Relaxed point defects in FeGeSi30 (P1)

Each is one defect in a periodic cell, named by the atoms that it adds and removes. Nearby atoms may have rearranged, and its site needn't be the most stable one. Unless it was free, the lattice is the bulk crystal's, which may come from another functional.

Fe in place of one Si atom (Fe3Ge2Si59, charge +2, atomic moments summing to 3.8 μB), loosely relaxed in r2SCAN:
64
Lattice="5.1526 -2.0226 -8.5232 5.155 -8.7595 -0.0009 -12.0228 -8.759 -0.0014" pbc="T T T"
Si -0.865 -17.419 -8.524
Fe 2.09 -9.727 -8.478
Fe 3.318 -6.886 -8.499
Si 3.277 -12.026 -8.057
Si 2.584 -14.326 -8.006
Si -5.208 -12.298 -8.013
Si 5.971 -5.766 -8.007
Si 6.88 -9.461 -7.469
Si -1.719 -9.395 -7.457
Si 7.719 -7.263 -7.462
Si -0.883 -7.181 -7.461
Si 0.164 -10.803 -7.115
Ge -0.786 -13.047 -6.966
Si 3.485 -2.191 -6.971
Ge 2.546 -4.432 -6.936
Si 3.376 -8.255 -6.525
Si 0.89 -14.667 -6.408
Si -5.16 -8.11 -6.386
Si 4.288 -5.99 -6.36
Si -4.305 -11.797 -5.868
Si 4.265 -11.806 -5.9
Si -3.438 -9.62 -5.84
Si 5.155 -9.645 -5.848
Si -3.424 -15.498 -5.34
Si -2.565 -13.298 -5.333
Si -0.033 -6.78 -5.298
Si 0.772 -4.592 -5.316
Si 0.847 -10.464 -4.858
Si -7.731 -10.473 -4.804
Si -6.881 -8.277 -4.79
Si 1.71 -8.29 -4.84
Si 2.547 -11.988 -4.304
Si -6.857 -14.171 -4.21
Si -5.995 -11.945 -4.238
Si -3.455 -5.428 -4.24
Si -5.134 -15.685 -3.723
Si -2.62 -9.118 -3.68
Si 6.009 -9.114 -3.703
Si -1.753 -6.945 -3.675
Si -1.727 -12.817 -3.182
Si -0.884 -10.633 -3.228
Si 1.677 -4.122 -3.197
Si 2.535 -1.912 -3.199
Si -6.022 -7.775 -2.655
Si 2.557 -7.803 -2.678
Si 3.406 -5.62 -2.659
Si -5.174 -5.593 -2.643
Si -5.106 -11.356 -2.074
Si 4.274 -9.321 -2.092
Si -1.764 -2.775 -2.133
Si -4.223 -9.11 -1.927
Si -4.29 -15.169 -1.588
Si -3.452 -12.946 -1.571
Si -0.088 -4.366 -1.6
Si -1.048 -6.673 -1.436
Si -0.057 -10.203 -1.05
Si -8.606 -10.131 -1.081
Si 0.848 -8.021 -1.056
Si -7.737 -7.928 -1.056
Si -6.872 -11.662 -0.551
Si -3.514 -3.076 -0.561
Si -7.743 -13.863 -0.537
Si -4.249 -5.417 -0.465
Fe -0.009 -0.028 -0.024

Fe in place of one Si atom (Fe3Ge2Si59, charge +4), loosely relaxed in r2SCAN:
64
Lattice="5.1526 -2.0226 -8.5232 5.155 -8.7595 -0.0009 -12.0228 -8.759 -0.0014" pbc="T T T"
Si -0.917 -17.409 -8.516
Fe -6.85 -10.759 -8.469
Si 2.454 -14.383 -8.052
Si 3.342 -12.172 -8.065
Si 5.988 -5.72 -7.994
Si -5.276 -12.265 -7.852
Si -4.308 -15.975 -7.45
Si -0.955 -7.2 -7.477
Si 6.967 -9.458 -7.405
Si -1.781 -9.421 -7.416
Ge -0.851 -13.08 -7.134
Si 0.084 -10.85 -7.01
Ge 2.611 -4.361 -6.907
Si 3.67 -2.172 -6.83
Si 0.824 -14.686 -6.379
Si -5.183 -8.133 -6.375
Si 3.416 -8.116 -6.404
Si 4.368 -5.906 -6.341
Si 4.255 -11.784 -5.905
Si 5.171 -9.605 -5.872
Si -3.477 -9.672 -5.75
Si -4.484 -11.845 -5.608
Si -3.434 -15.538 -5.313
Si -2.522 -13.361 -5.342
Si -0.046 -6.699 -5.337
Si 0.839 -4.508 -5.31
Si 0.856 -10.426 -4.821
Si 1.706 -8.23 -4.804
Si -6.83 -8.263 -4.695
Si -7.512 -10.521 -4.549
Si 1.698 -14.121 -4.254
Si 2.578 -11.927 -4.279
Si -6.717 -14.036 -4.246
Fe -4.383 -13.377 -3.815
Si -5.126 -15.724 -3.694
Si 5.948 -9.169 -3.704
Si -2.582 -9.053 -3.68
Si -1.72 -6.867 -3.701
Si -1.707 -12.807 -3.217
Si -0.875 -10.585 -3.231
Si 1.698 -4.045 -3.181
Si -9.431 -10.606 -3.132
Si -5.545 -11.47 -2.863
Si 2.592 -7.722 -2.676
Si 3.508 -5.52 -2.683
Si -5.975 -7.753 -2.585
Si -5.144 -5.578 -2.628
Si 3.416 -11.445 -2.121
Si -4.334 -9.402 -2.149
Si 4.31 -9.225 -1.989
Si -3.544 -12.961 -1.697
Si -4.31 -15.214 -1.568
Si -0.876 -6.41 -1.554
Si -0.026 -4.207 -1.585
Si -0.007 -10.095 -1.093
Si -8.675 -10.084 -0.977
Si -7.716 -7.934 -1.032
Si 0.897 -7.901 -1.036
Si -6.896 -11.661 -0.77
Si -7.752 -13.82 -0.527
Si 1.696 -11.63 -0.531
Si -4.332 -5.058 -0.493
Fe -3.517 -8.807 -0.094
Si -2.654 -6.695 -0.019

Fe in place of one Si atom (Fe3Ge2Si59, charge -2, atomic moments summing to 3.7 μB), relaxed in r2SCAN:
64
Lattice="5.1526 -2.0226 -8.5232 5.155 -8.7595 -0.0009 -12.0228 -8.759 -0.0014" pbc="T T T"
Fe 2.414 -8.749 -8.4
Si 2.583 -14.41 -7.981
Si -5.239 -12.266 -8.043
Si 3.434 -12.202 -7.974
Si 5.971 -5.734 -8.004
Si -1.711 -9.392 -7.466
Si 6.869 -9.437 -7.455
Si -0.86 -7.197 -7.482
Si 7.711 -7.233 -7.47
Si 8.665 -10.923 -7.011
Si 0.146 -10.779 -7.013
Ge -0.808 -13.033 -6.944
Ge 2.582 -4.409 -6.944
Si -0.016 -16.855 -6.41
Si 0.873 -14.654 -6.395
Si 3.433 -8.181 -6.423
Si 4.301 -5.977 -6.378
Si -4.335 -11.776 -5.901
Si -3.44 -9.601 -5.885
Si 4.315 -11.807 -5.833
Si 5.174 -9.623 -5.8
Si -3.446 -15.477 -5.347
Si -2.601 -13.269 -5.345
Si -0.001 -6.761 -5.317
Si 0.845 -4.57 -5.286
Si -1.745 -17.012 -4.819
Si -7.744 -10.455 -4.824
Si 0.854 -10.426 -4.786
Si 1.746 -8.256 -4.767
Si -6.018 -11.957 -4.27
Si 2.569 -11.959 -4.262
Si 5.147 -5.402 -4.252
Si -3.438 -5.408 -4.246
Si -5.141 -15.661 -3.717
Si -2.598 -9.091 -3.75
Si 6.025 -9.102 -3.671
Si -1.709 -6.917 -3.695
Si -1.752 -12.789 -3.206
Si -0.881 -10.6 -3.198
Si 2.561 -1.889 -3.194
Si 1.679 -4.089 -3.146
Si -0.039 -14.312 -2.683
Si -6.035 -7.742 -2.702
Si 2.574 -7.764 -2.612
Si 3.432 -5.575 -2.647
Si -5.149 -11.406 -2.139
Si -4.292 -9.191 -2.117
Si -1.717 -2.731 -2.108
Si 4.313 -9.273 -2.024
Si -4.301 -15.157 -1.576
Si -3.449 -12.941 -1.579
Si -0.077 -4.334 -1.569
Si -1.062 -6.525 -1.453
Si -8.603 -10.112 -1.073
Si 0.005 -10.133 -1.055
Si -7.727 -7.913 -1.075
Si 0.815 -7.922 -1.058
Si -6.867 -11.631 -0.551
Si -4.279 -5.174 -0.554
Si -3.473 -2.957 -0.57
Si -7.727 -13.834 -0.521
Fe -3.313 -8.636 -0.089
Si -6.055 -15.442 -0.006
Fe -0.002 -0.022 -0.003

Fe in place of one Si atom (Fe3Ge2Si59, charge -4), loosely relaxed in r2SCAN:
64
Lattice="5.1526 -2.0226 -8.5232 5.155 -8.7595 -0.0009 -12.0228 -8.759 -0.0014" pbc="T T T"
Fe 2.117 -9.793 -8.519
Fe 3.245 -7.035 -8.397
Si -5.352 -12.304 -8.058
Si 3.271 -11.863 -8.07
Si 2.633 -14.248 -8.005
Si 5.901 -5.839 -7.995
Si 6.903 -9.534 -7.458
Si 7.706 -7.3 -7.482
Si -0.832 -7.159 -7.494
Si -1.698 -9.379 -7.45
Si 0.359 -10.589 -7.161
Si 3.598 -2.241 -7.088
Ge -0.727 -12.907 -6.984
Ge 2.574 -4.51 -6.95
Si 3.159 -8.613 -6.725
Si -0.002 -16.826 -6.412
Si 0.909 -14.619 -6.409
Si 4.232 -6.155 -6.397
Si -4.343 -11.814 -5.923
Si 4.287 -11.841 -5.9
Si 5.134 -9.654 -5.851
Si -3.45 -9.612 -5.872
Si -3.418 -15.486 -5.365
Si -2.539 -13.261 -5.366
Si -0.022 -6.817 -5.288
Si 0.795 -4.628 -5.311
Si -7.764 -10.511 -4.848
Si 0.817 -10.442 -4.818
Si -6.883 -8.287 -4.797
Si 1.754 -8.307 -4.8
Si 2.559 -11.958 -4.294
Si 5.116 -5.448 -4.271
Si -5.999 -11.952 -4.246
Si -3.435 -5.41 -4.23
Si -5.13 -15.666 -3.73
Si -2.651 -9.112 -3.691
Si 5.985 -9.1 -3.704
Si -1.728 -6.947 -3.653
Si -1.719 -12.8 -3.184
Si -0.883 -10.611 -3.194
Si 2.502 -1.92 -3.205
Si 1.579 -4.16 -3.136
Si -6 -7.78 -2.665
Si 2.58 -7.793 -2.628
Si -5.152 -5.579 -2.607
Si 3.401 -5.586 -2.648
Si 3.427 -11.45 -2.154
Si -5.093 -11.271 -2.086
Si 4.349 -9.257 -1.961
Si -4.125 -8.986 -1.811
Si -4.291 -15.095 -1.59
Si -3.438 -12.882 -1.573
Si -0.242 -4.405 -1.545
Si -1.262 -6.827 -1.298
Si -8.671 -10.092 -1.073
Si 0.826 -8.022 -1.052
Si -7.749 -7.887 -1.065
Si -0.017 -10.267 -1.006
Si -6.876 -11.558 -0.56
Si -3.406 -3.166 -0.58
Si -7.737 -13.761 -0.541
Si -4.123 -5.693 -0.419
Fe -6.789 -17.433 -0.008
Si -6.046 -15.313 -0.032

Fe in place of one Si atom (Fe3Ge2Si59, charge +3, atomic moments summing to 2 μB), loosely relaxed in r2SCAN:
64
Lattice="5.1526 -2.0226 -8.5232 5.155 -8.7595 -0.0009 -12.0228 -8.759 -0.0014" pbc="T T T"
Si -0.849 -17.304 -8.506
Fe 3.324 -6.892 -8.511
Si 3.31 -12.061 -8.054
Si 2.58 -14.343 -8.003
Si -5.145 -12.356 -7.985
Si 5.958 -5.779 -8.003
Si 6.859 -9.444 -7.477
Si -0.873 -7.181 -7.472
Si -1.732 -9.38 -7.441
Si 7.719 -7.257 -7.445
Si 0.145 -10.764 -7.078
Ge -0.783 -13.027 -6.966
Si 8.579 -10.941 -6.925
Ge 2.555 -4.442 -6.941
Si 3.32 -8.315 -6.549
Si 0.888 -14.65 -6.406
Si -5.159 -8.102 -6.353
Si 4.269 -6.018 -6.371
Si 4.269 -11.816 -5.893
Si -4.311 -11.791 -5.845
Si -3.439 -9.614 -5.827
Si 5.138 -9.647 -5.848
Si -3.426 -15.48 -5.329
Si -2.553 -13.284 -5.338
Si -0.023 -6.789 -5.315
Si 0.783 -4.599 -5.321
Si -7.726 -10.466 -4.795
Si 0.845 -10.462 -4.832
Si -6.893 -8.263 -4.777
Si 1.717 -8.294 -4.818
Si 2.548 -11.996 -4.307
Si -6.012 -11.967 -4.239
Si -3.451 -5.437 -4.237
Si 5.156 -5.437 -4.231
Si -5.136 -15.685 -3.72
Si -2.61 -9.114 -3.674
Si 6.019 -9.117 -3.718
Si -1.73 -6.946 -3.699
Si -1.727 -12.817 -3.184
Si -0.881 -10.635 -3.222
Si 1.685 -4.126 -3.207
Si 2.537 -1.914 -3.198
Si 2.548 -7.781 -2.662
Si 3.421 -5.607 -2.662
Si -6.022 -7.77 -2.645
Si -5.17 -5.592 -2.648
Si 4.247 -9.332 -2.161
Si -5.109 -11.392 -2.094
Si -1.76 -2.784 -2.129
Si -4.242 -9.152 -1.946
Si -4.293 -15.178 -1.586
Si -3.438 -12.958 -1.571
Si -0.062 -4.347 -1.611
Si -1.049 -6.654 -1.465
Si -0.057 -10.21 -1.056
Si -8.609 -10.117 -1.086
Si 0.839 -8.021 -1.059
Si -7.733 -7.922 -1.04
Si -6.862 -11.64 -0.553
Si -3.501 -3.07 -0.558
Si -7.764 -13.826 -0.535
Si -4.25 -5.424 -0.474
Fe 5.165 -8.763 -0.025
Fe -3.049 -7.743 -0.005

Fe in place of one Si atom (Fe3Ge2Si59, charge +1, atomic moments summing to 3 μB), loosely relaxed in r2SCAN:
64
Lattice="5.1526 -2.0226 -8.5232 5.155 -8.7595 -0.0009 -12.0228 -8.759 -0.0014" pbc="T T T"
Si -0.856 -17.397 -8.516
Fe 2.133 -9.691 -8.516
Fe 3.291 -6.882 -8.517
Si 3.283 -11.979 -8.056
Si 2.584 -14.297 -8.003
Si -5.185 -12.322 -8.009
Si 5.972 -5.768 -8.003
Si 6.867 -9.458 -7.466
Si 7.723 -7.262 -7.457
Si -0.894 -7.17 -7.471
Si -1.725 -9.383 -7.442
Si 0.209 -10.725 -7.129
Ge -0.764 -12.998 -6.978
Si 8.617 -10.958 -6.974
Ge 2.549 -4.446 -6.934
Si 3.304 -8.366 -6.585
Si 0.889 -14.645 -6.404
Si -5.151 -8.099 -6.375
Si 4.266 -6.048 -6.398
Si -4.31 -11.8 -5.864
Si 4.271 -11.812 -5.892
Si -3.439 -9.623 -5.832
Si 5.142 -9.645 -5.841
Si -3.419 -15.488 -5.337
Si -2.549 -13.283 -5.346
Si -0.034 -6.788 -5.303
Si 0.775 -4.599 -5.311
Si -7.727 -10.479 -4.816
Si 0.839 -10.455 -4.84
Si -6.883 -8.277 -4.789
Si 1.715 -8.291 -4.83
Si 2.543 -11.989 -4.299
Si -6.007 -11.97 -4.242
Si -3.452 -5.434 -4.226
Si 5.147 -5.441 -4.244
Si -5.132 -15.679 -3.717
Si -2.629 -9.119 -3.667
Si 6.013 -9.113 -3.704
Si -1.743 -6.953 -3.676
Si -1.729 -12.813 -3.182
Si -0.884 -10.629 -3.215
Si 1.672 -4.131 -3.192
Si 2.536 -1.918 -3.206
Si -6.011 -7.78 -2.656
Si 2.556 -7.798 -2.671
Si 3.418 -5.618 -2.661
Si -5.183 -5.591 -2.641
Si -5.108 -11.355 -2.084
Si 4.265 -9.328 -2.104
Si -1.765 -2.783 -2.123
Si -4.217 -9.104 -1.889
Si -4.282 -15.163 -1.581
Si -3.447 -12.936 -1.57
Si -0.085 -4.37 -1.588
Si -1.07 -6.694 -1.421
Si -8.605 -10.126 -1.088
Si 0.847 -8.025 -1.059
Si -7.728 -7.924 -1.052
Si -0.052 -10.209 -1.039
Si -6.864 -11.652 -0.55
Si -3.512 -3.081 -0.554
Si -7.743 -13.855 -0.535
Si -4.254 -5.458 -0.46
Fe 0.003 -0.028 -0.024

Fe in place of one Si atom (Fe3Ge2Si59, charge -1, atomic moments summing to 4.6 μB), relaxed in r2SCAN:
64
Lattice="5.1526 -2.0226 -8.5232 5.155 -8.7595 -0.0009 -12.0228 -8.759 -0.0014" pbc="T T T"
Si -0.903 -17.46 -8.524
Fe 2.502 -8.706 -8.512
Si 2.569 -14.398 -7.986
Si -5.239 -12.264 -8.037
Si 3.448 -12.202 -7.989
Si 5.978 -5.732 -7.996
Si -1.746 -9.387 -7.454
Si 6.88 -9.436 -7.452
Si -0.892 -7.199 -7.459
Si 7.717 -7.233 -7.468
Si 8.669 -10.919 -7.003
Si 0.071 -10.79 -6.962
Ge -0.833 -13.05 -6.938
Ge 2.585 -4.398 -6.944
Si -0.024 -16.847 -6.403
Si 0.867 -14.649 -6.392
Si 3.404 -8.19 -6.414
Si 4.29 -5.981 -6.389
Si -4.337 -11.78 -5.894
Si -3.464 -9.6 -5.866
Si 4.306 -11.801 -5.837
Si 5.17 -9.624 -5.813
Si -3.45 -15.481 -5.338
Si -2.609 -13.278 -5.334
Si -0.001 -6.748 -5.32
Si 0.845 -4.56 -5.296
Si -1.743 -17.007 -4.808
Si -7.734 -10.448 -4.822
Si 0.846 -10.432 -4.773
Si 1.725 -8.262 -4.761
Si -6.021 -11.958 -4.27
Si 2.566 -11.959 -4.266
Si 5.147 -5.409 -4.258
Si -3.443 -5.402 -4.245
Si -5.147 -15.666 -3.718
Si -2.598 -9.1 -3.738
Si 6.023 -9.103 -3.68
Si -1.722 -6.926 -3.727
Si -1.757 -12.794 -3.197
Si -0.883 -10.611 -3.191
Si 1.697 -4.077 -3.165
Si 2.568 -1.88 -3.203
Si -0.042 -14.319 -2.683
Si -6.035 -7.746 -2.683
Si 3.438 -5.571 -2.654
Si 2.604 -7.764 -2.628
Si -5.146 -11.409 -2.134
Si -4.279 -9.189 -2.096
Si -1.712 -2.735 -2.114
Si 4.326 -9.281 -2.027
Si -4.311 -15.165 -1.578
Si -3.457 -12.953 -1.576
Si -0.922 -6.523 -1.553
Si -0.04 -4.303 -1.579
Si 0.012 -10.154 -1.06
Si -8.61 -10.11 -1.074
Si 0.869 -7.965 -1.058
Si -7.737 -7.915 -1.068
Si -6.874 -11.631 -0.556
Si -3.456 -2.968 -0.564
Si -7.728 -13.834 -0.526
Si -4.331 -5.161 -0.532
Fe -3.356 -8.612 -0.008
Fe 0 -0.018 -0.001

Fe in place of one Si atom (Fe3Ge2Si59, charge -3, atomic moments summing to 2.9 μB), loosely relaxed in r2SCAN:
64
Lattice="5.1526 -2.0226 -8.5232 5.155 -8.7595 -0.0009 -12.0228 -8.759 -0.0014" pbc="T T T"
Fe 2.119 -9.753 -8.511
Fe 3.274 -6.877 -8.522
Si 3.241 -11.845 -8.067
Si 2.61 -14.242 -8.005
Si -5.248 -12.283 -8.033
Si 5.961 -5.772 -8.004
Si 6.864 -9.475 -7.467
Si 7.721 -7.266 -7.469
Si -0.871 -7.16 -7.5
Si -1.704 -9.387 -7.436
Si 0.356 -10.589 -7.162
Ge -0.734 -12.908 -6.979
Si 8.675 -10.947 -7.022
Ge 2.57 -4.441 -6.946
Si 3.161 -8.541 -6.721
Si -0.006 -16.851 -6.406
Si 0.891 -14.624 -6.421
Si 4.234 -6.112 -6.424
Si -4.323 -11.8 -5.887
Si 4.272 -11.819 -5.9
Si -3.444 -9.613 -5.858
Si 5.114 -9.632 -5.854
Si -2.535 -13.262 -5.353
Si -3.409 -15.485 -5.344
Si -0.026 -6.796 -5.313
Si 0.793 -4.602 -5.321
Si -7.75 -10.489 -4.822
Si 0.823 -10.445 -4.815
Si -6.874 -8.281 -4.784
Si 1.74 -8.294 -4.811
Si 2.556 -11.973 -4.283
Si 5.13 -5.463 -4.264
Si -6.002 -11.962 -4.243
Si -3.448 -5.427 -4.24
Si -5.128 -15.68 -3.717
Si -2.644 -9.113 -3.691
Si 5.989 -9.118 -3.711
Si -1.727 -6.955 -3.686
Si -1.727 -12.808 -3.174
Si -0.887 -10.614 -3.198
Si 1.643 -4.158 -3.171
Si 2.518 -1.922 -3.199
Si -5.982 -7.78 -2.658
Si 2.562 -7.802 -2.641
Si -5.163 -5.58 -2.621
Si 3.425 -5.613 -2.643
Si -5.079 -11.281 -2.086
Si -1.749 -2.784 -2.101
Si 4.304 -9.306 -2.016
Si -4.101 -8.974 -1.81
Si -4.293 -15.145 -1.572
Si -3.448 -12.908 -1.561
Si -0.117 -4.436 -1.564
Si -1.26 -6.848 -1.349
Si -8.618 -10.115 -1.078
Si 0.819 -8.023 -1.064
Si -7.721 -7.908 -1.059
Si -0.057 -10.236 -1.006
Si -6.84 -11.605 -0.551
Si -7.714 -13.825 -0.527
Si -3.512 -3.138 -0.549
Si -4.188 -5.666 -0.427
Si -6.049 -15.446 -0.006
Fe 0.002 -0.031 -0.008

Si in place of one Ge atom (Fe2GeSi61, charge -1, atomic moments summing to 0.9 μB), relaxed in r2SCAN:
64
Lattice="5.1526 -2.0226 -8.5232 5.155 -8.7595 -0.0009 -12.0228 -8.759 -0.0014" pbc="T T T"
Si 2.529 -8.681 -8.51
Fe 5.141 -2.095 -8.427
Si -5.138 -12.234 -8.094
Si 2.556 -14.46 -8.002
Si 3.355 -12.233 -8.025
Si 6.012 -5.676 -8.003
Si -1.721 -9.415 -7.463
Si -0.874 -7.221 -7.459
Si 7.703 -7.23 -7.463
Si 6.791 -9.399 -7.416
Ge -0.851 -13.129 -6.954
Si 0.077 -10.89 -7.005
Si 8.549 -10.866 -7.011
Si 2.559 -4.329 -6.935
Si -0.023 -16.878 -6.419
Si 0.869 -14.687 -6.392
Si 3.39 -8.062 -6.378
Si 4.277 -5.86 -6.415
Si -4.31 -11.795 -5.911
Si 4.264 -11.766 -5.875
Si -3.446 -9.612 -5.846
Si 5.094 -9.568 -5.813
Si -3.444 -15.498 -5.332
Si -2.607 -13.301 -5.32
Si -0.024 -6.725 -5.315
Si 0.836 -4.533 -5.341
Si -7.763 -10.441 -4.846
Si 0.861 -10.431 -4.819
Si -6.876 -8.263 -4.792
Si 1.697 -8.234 -4.761
Si -6.029 -11.947 -4.309
Si 2.569 -11.949 -4.26
Si -3.441 -5.393 -4.255
Si 5.138 -5.389 -4.264
Si -5.161 -15.671 -3.732
Si -2.586 -9.098 -3.706
Si 5.983 -9.094 -3.674
Si -1.733 -6.906 -3.718
Si -1.72 -12.816 -3.198
Si -0.869 -10.619 -3.215
Si 1.694 -4.039 -3.202
Si 2.567 -1.849 -3.214
Si -6.006 -7.755 -2.65
Si -5.158 -5.565 -2.665
Si 3.414 -5.559 -2.664
Si 2.583 -7.757 -2.621
Si -5.132 -11.473 -2.161
Si 3.439 -11.425 -2.114
Si -4.27 -9.257 -2.035
Si 4.338 -9.22 -1.962
Si -4.326 -15.196 -1.583
Si -3.44 -13.002 -1.604
Si -0.886 -6.412 -1.583
Si -0.019 -4.211 -1.589
Si -8.539 -10.152 -1.095
Si -0.024 -10.106 -1.073
Si -7.735 -7.936 -1.071
Si 0.838 -7.911 -1.047
Si -6.85 -11.686 -0.59
Si -7.735 -13.871 -0.528
Si -4.308 -5.073 -0.526
Si -3.446 -2.877 -0.528
Si -6.079 -15.502 -0.009
Fe -3.438 -8.753 -0.004
